Relaxed structures: P213 CoSi(110) on Pm-3m NiAl(110)

4 cells of CoSi(110) on 9 of NiAl(110), with [001] along [2-21]; the film is strained by −2.1% and −2.1% in the plane and +1.8% along its normal. The learned potential PET-MAD placed the film on the substrate, for up to three pairs of terminations. DFT then relaxed up to 6 Å on each side of the interface, with the rest of the substrate held and the rest of the film rigid, and the same atoms of each slab alone.

The interface (54 Al, 64 Co, 54 Ni and 64 Si atoms), relaxed in r2SCAN+rVV10:
236
Lattice="2.8572 8.0815 0 -11.429 4.0408 0 0 0 38.4" pbc="T T F"
Al -10.001 4.044 7.363
Al -7.144 4.044 7.363
Al -4.286 4.044 7.363
Al -1.429 4.044 7.363
Al 1.428 4.044 7.363
Al -7.144 8.085 7.363
Al -4.286 8.085 7.363
Al -1.429 8.085 7.363
Al 1.428 8.085 7.363
Ni -5.715 2.023 7.501
Ni -2.857 2.023 7.501
Ni 0 2.023 7.501
Ni -8.572 6.063 7.501
Ni -5.715 6.063 7.501
Ni -2.857 6.063 7.501
Ni 0 6.063 7.501
Ni -8.572 10.104 7.501
Ni -5.715 10.104 7.501
Al -4.287 2.02 9.423
Al -1.43 2.02 9.423
Al -10.001 6.061 9.423
Al -7.144 6.061 9.423
Al -4.287 6.061 9.423
Al -1.429 6.061 9.423
Al 1.428 6.061 9.423
Al -7.144 10.102 9.423
Al -4.287 10.102 9.423
Ni -0.001 0 9.478
Ni -8.573 4.04 9.478
Ni -5.715 4.04 9.478
Ni -2.858 4.04 9.478
Ni -0.001 4.04 9.478
Ni -8.573 8.081 9.478
Ni -5.715 8.081 9.478
Ni -2.858 8.081 9.478
Ni -0.001 8.081 9.478
Ni -5.714 2.02 11.446
Ni -2.857 2.02 11.446
Ni 0 2.02 11.446
Ni -8.572 6.061 11.446
Ni -5.714 6.061 11.446
Ni -2.857 6.061 11.446
Ni 0 6.061 11.446
Ni -8.572 10.102 11.446
Ni -5.714 10.102 11.446
Al -10.001 4.041 11.455
Al -7.144 4.041 11.455
Al -4.286 4.041 11.455
Al -1.429 4.041 11.455
Al 1.428 4.041 11.455
Al -7.144 8.082 11.455
Al -4.286 8.082 11.455
Al -1.429 8.082 11.455
Al 1.428 8.082 11.455
Ni -8.553 4.047 13.43
Al -1.425 6.045 13.443
Ni 2.84 8.048 13.444
Ni -5.719 8.076 13.439
Ni -2.839 8.1 13.415
Ni -0.01 8.063 13.438
Al -4.28 2.046 13.499
Al -1.468 2.01 13.474
Ni -2.843 4.046 13.534
Ni -0.028 4.003 13.494
Ni -5.71 4.051 13.47
Al 1.412 6.04 13.487
Al -9.999 6.056 13.456
Al -7.143 6.076 13.461
Al -4.28 6.058 13.471
Ni -8.582 8.1 13.491
Al -7.127 10.091 13.486
Al -4.277 10.115 13.477
Ni -0.041 1.928 15.406
Al -9.926 3.99 15.395
Ni -2.774 6.087 15.45
Al -4.29 8.103 15.369
Al -1.417 8.134 15.429
Al 1.353 4.042 15.493
Al -7.166 4.076 15.469
Al -4.256 4.075 15.529
Ni -8.556 6.1 15.481
Ni -5.757 6.082 15.507
Ni -0.095 6.065 15.493
Al 1.372 8.044 15.47
Al -7.14 8.12 15.52
Ni -8.562 10.084 15.528
Ni -2.867 2.046 15.626
Ni -5.73 2.092 15.561
Al -1.412 4.008 15.649
Ni -5.638 10.099 15.588
Al -10.066 5.921 17.272
Al -4.246 6.152 17.302
Ni -2.886 8.076 17.253
Ni -8.425 12.016 17.286
Ni -5.834 4.213 17.446
Al 1.338 6.106 17.402
Ni -8.756 8.1 17.47
Ni -5.564 8.135 17.476
Ni -0.219 8.108 17.55
Al -1.38 1.731 17.552
Al -4.283 2.217 17.608
Ni -8.5 4.106 17.56
Al -7.173 6.291 17.559
Al -7.04 10.022 17.607
Al -1.495 6.07 17.684
Al -4.238 10.239 17.688
Ni 0.038 4.03 17.822
Ni -2.504 3.911 17.913
Si -4.282 4.714 19.149
Si -2.658 8.816 19.244
Si -8.572 11.092 19.25
Si -9.73 7.096 19.263
Co 0.227 1.245 19.535
Si -6.95 4.781 19.518
Si 0.192 6.982 19.571
Co -4.122 7.094 19.581
Si -5.519 8.876 19.626
Co -5.595 2.952 19.669
Si -1.176 2.983 19.655
Co 1.605 5.218 19.695
Co -8.112 2.943 20.212
Co -0.971 5.09 20.249
Co -6.725 6.981 20.189
Co -2.373 1.006 20.257
Co -7.424 9.639 20.524
Co -3.134 3.508 20.579
Co -8.838 5.554 20.579
Co -1.698 7.547 20.685
Si -4.331 1.726 21.21
Co 0.628 3.187 21.234
Si -10.038 3.794 21.157
Co -5.117 5.134 21.187
Si -2.942 5.771 21.158
Si -8.592 7.843 21.223
Co -3.687 9.174 21.221
Co 2.05 7.224 21.274
Si -5.002 7.337 21.747
Si -0.686 1.345 21.757
Si -6.442 3.305 21.786
Si 0.714 5.38 21.801
Si -7.136 5.855 22.144
Si -1.428 3.859 22.169
Si 0.017 7.895 22.183
Si -5.716 9.913 22.16
Co -2.704 2.066 22.781
Si -4.016 3.887 22.765
Co -8.425 4.069 22.785
Si -9.713 5.918 22.77
Co -1.287 6.081 22.796
Si -2.588 7.919 22.8
Co -6.982 8.122 22.764
Si -8.286 9.964 22.779
Co -5.268 2.006 23.426
Co -10.974 4.046 23.421
Co -3.84 6.042 23.417
Co -9.543 8.08 23.427
Co -0.277 2.534 23.69
Co -5.998 4.541 23.682
Co 1.155 6.57 23.708
Co -4.573 8.579 23.682
Si -1.499 0.741 24.338
Si -7.218 2.748 24.342
Co -2.237 4.166 24.334
Si -0.073 4.773 24.346
Co -7.944 6.186 24.322
Si -5.787 6.789 24.334
Co -0.804 8.208 24.335
Co -6.522 10.226 24.329
Si -3.556 2.324 24.94
Si -9.271 4.344 24.94
Si -2.127 6.364 24.94
Si -7.842 8.385 24.94
Si -4.273 4.846 25.333
Si -9.988 6.867 25.333
Si -2.844 8.887 25.333
Si -8.559 10.908 25.333
Co 0.143 1.053 25.914
Si -1.15 2.885 25.907
Co -5.572 3.074 25.914
Si -6.865 4.905 25.907
Co 1.572 5.094 25.914
Si 0.279 6.925 25.907
Co -4.143 7.114 25.914
Si -5.436 8.946 25.907
Co -2.408 1.006 26.556
Co -8.122 3.027 26.556
Co -0.979 5.047 26.556
Co -6.693 7.068 26.556
Co -3.138 3.529 26.809
Co -8.852 5.549 26.809
Co -1.709 7.57 26.809
Co -7.424 9.59 26.809
Si -4.375 1.746 27.492
Co 0.631 3.151 27.457
Si -10.089 3.767 27.492
Co -5.084 5.171 27.457
Si -2.946 5.787 27.492
Co 2.059 7.192 27.457
Si -8.661 7.807 27.492
Co -3.655 9.212 27.457
Si -0.678 1.297 28.072
Si -6.393 3.317 28.072
Si 0.751 5.338 28.072
Si -4.964 7.358 28.072
Si -1.423 3.838 28.435
Si -7.137 5.859 28.435
Si 0.006 7.879 28.435
Si -5.709 9.899 28.435
Co -2.725 2.069 28.962
Co -8.44 4.09 28.962
Co -1.297 6.11 28.962
Co -7.011 8.13 28.962
Si -4.039 3.911 29.174
Si -9.753 5.931 29.174
Si -2.61 7.951 29.174
Si -8.325 9.972 29.174
Co -5.245 2.021 29.702
Co -10.959 4.042 29.702
Co -3.816 6.062 29.702
Co -9.531 8.082 29.702
Co -0.341 2.527 29.889
Co -6.056 4.547 29.889
Co 1.087 6.567 29.889
Co -4.627 8.588 29.889
Co -2.21 4.183 30.533
Co -7.925 6.203 30.533
Co -0.782 8.224 30.533
Co -6.496 10.244 30.533
Si -1.481 0.697 30.587
Si -7.195 2.717 30.587
Si -0.052 4.737 30.587
Si -5.767 6.758 30.587
Si -3.436 2.326 31.12
Si -9.15 4.347 31.12
Si -2.007 6.367 31.12
Si -7.722 8.387 31.12

The strained slab of P213 CoSi(110) alone (64 Co and 64 Si atoms), relaxed in r2SCAN+rVV10:
128
Lattice="2.8572 8.0815 0 -11.429 4.0408 0 0 0 25.6" pbc="T T F"
Si -4.365 4.936 6.748
Si -10.079 6.957 6.748
Si -2.936 8.977 6.748
Si -8.651 10.998 6.748
Si -1.212 2.87 7.273
Si -6.927 4.891 7.273
Si 0.216 6.911 7.273
Si -5.498 8.931 7.273
Co 0.133 1.087 7.362
Co -5.582 3.108 7.362
Co 1.562 5.128 7.362
Co -4.153 7.149 7.362
Co -2.368 0.956 7.997
Co -8.082 2.977 7.997
Co -0.939 4.997 7.997
Co -6.654 7.017 7.997
Co -3.162 3.552 8.175
Co -8.877 5.572 8.175
Co -1.733 7.593 8.175
Co -7.448 9.613 8.175
Si -4.329 1.747 8.751
Si -10.043 3.768 8.751
Si -2.9 5.788 8.751
Si -8.615 7.808 8.751
Co 0.633 3.158 8.915
Co -5.081 5.178 8.915
Co 2.062 7.199 8.915
Co -3.653 9.219 8.915
Si -0.702 1.318 9.464
Si -6.416 3.339 9.464
Si 0.727 5.359 9.464
Si -4.987 7.38 9.464
Si -1.444 3.844 9.832
Si -7.158 5.864 9.832
Si -0.015 7.884 9.832
Si -5.73 9.905 9.832
Si -4.013 3.889 10.416
Si -9.727 5.909 10.416
Si -2.584 7.93 10.416
Si -8.298 9.95 10.416
Co -2.725 2.07 10.45
Co -8.44 4.09 10.45
Co -1.297 6.11 10.45
Co -7.011 8.131 10.45
Co -5.274 2.008 11.093
Co -10.988 4.029 11.093
Co -3.845 6.049 11.092
Co -9.559 8.069 11.092
Co -0.287 2.534 11.363
Co -6.002 4.554 11.363
Co 1.141 6.574 11.363
Co -4.573 8.595 11.363
Si -1.507 0.74 12.007
Si -7.222 2.76 12.007
Co -2.237 4.169 11.987
Si -0.079 4.781 12.007
Co -7.952 6.189 11.987
Si -5.793 6.801 12.007
Co -0.809 8.21 11.987
Co -6.523 10.23 11.987
Si -3.564 2.327 12.606
Si -9.278 4.347 12.606
Si -2.135 6.367 12.606
Si -7.85 8.388 12.606
Si -4.281 4.849 12.999
Si -9.995 6.87 12.999
Si -2.852 8.89 12.999
Si -8.567 10.911 12.999
Co 0.135 1.056 13.58
Si -1.158 2.888 13.573
Co -5.58 3.076 13.58
Si -6.872 4.908 13.573
Co 1.564 5.097 13.58
Si 0.271 6.928 13.573
Co -4.151 7.117 13.58
Si -5.444 8.949 13.573
Co -2.416 1.01 14.222
Co -8.13 3.03 14.222
Co -0.987 5.05 14.222
Co -6.701 7.071 14.222
Co -3.146 3.532 14.476
Co -8.861 5.552 14.476
Co -1.717 7.573 14.476
Co -7.432 9.593 14.476
Co 0.623 3.154 15.123
Co -5.092 5.175 15.123
Co 2.051 7.195 15.123
Co -3.663 9.215 15.123
Si -4.383 1.749 15.158
Si -10.097 3.77 15.158
Si -2.954 5.79 15.158
Si -8.669 7.81 15.158
Si -0.686 1.3 15.738
Si -6.401 3.32 15.738
Si 0.743 5.341 15.738
Si -4.972 7.361 15.738
Si -1.431 3.841 16.101
Si -7.145 5.862 16.101
Si -0.002 7.882 16.101
Si -5.717 9.902 16.101
Co -2.733 2.072 16.628
Co -8.448 4.093 16.628
Co -1.305 6.113 16.628
Co -7.019 8.133 16.628
Si -4.047 3.914 16.84
Si -9.761 5.934 16.84
Si -2.618 7.954 16.84
Si -8.333 9.975 16.84
Co -5.253 2.024 17.368
Co -10.967 4.045 17.368
Co -3.824 6.065 17.368
Co -9.539 8.085 17.368
Co -0.349 2.53 17.555
Co -6.064 4.55 17.555
Co 1.079 6.57 17.555
Co -4.635 8.591 17.555
Co -2.218 4.186 18.199
Co -7.933 6.206 18.199
Co -0.79 8.227 18.199
Co -6.504 10.247 18.199
Si -1.489 0.7 18.253
Si -7.203 2.72 18.253
Si -0.06 4.74 18.253
Si -5.775 6.761 18.253
Si -3.444 2.329 18.786
Si -9.158 4.35 18.786
Si -2.015 6.37 18.786
Si -7.73 8.39 18.786
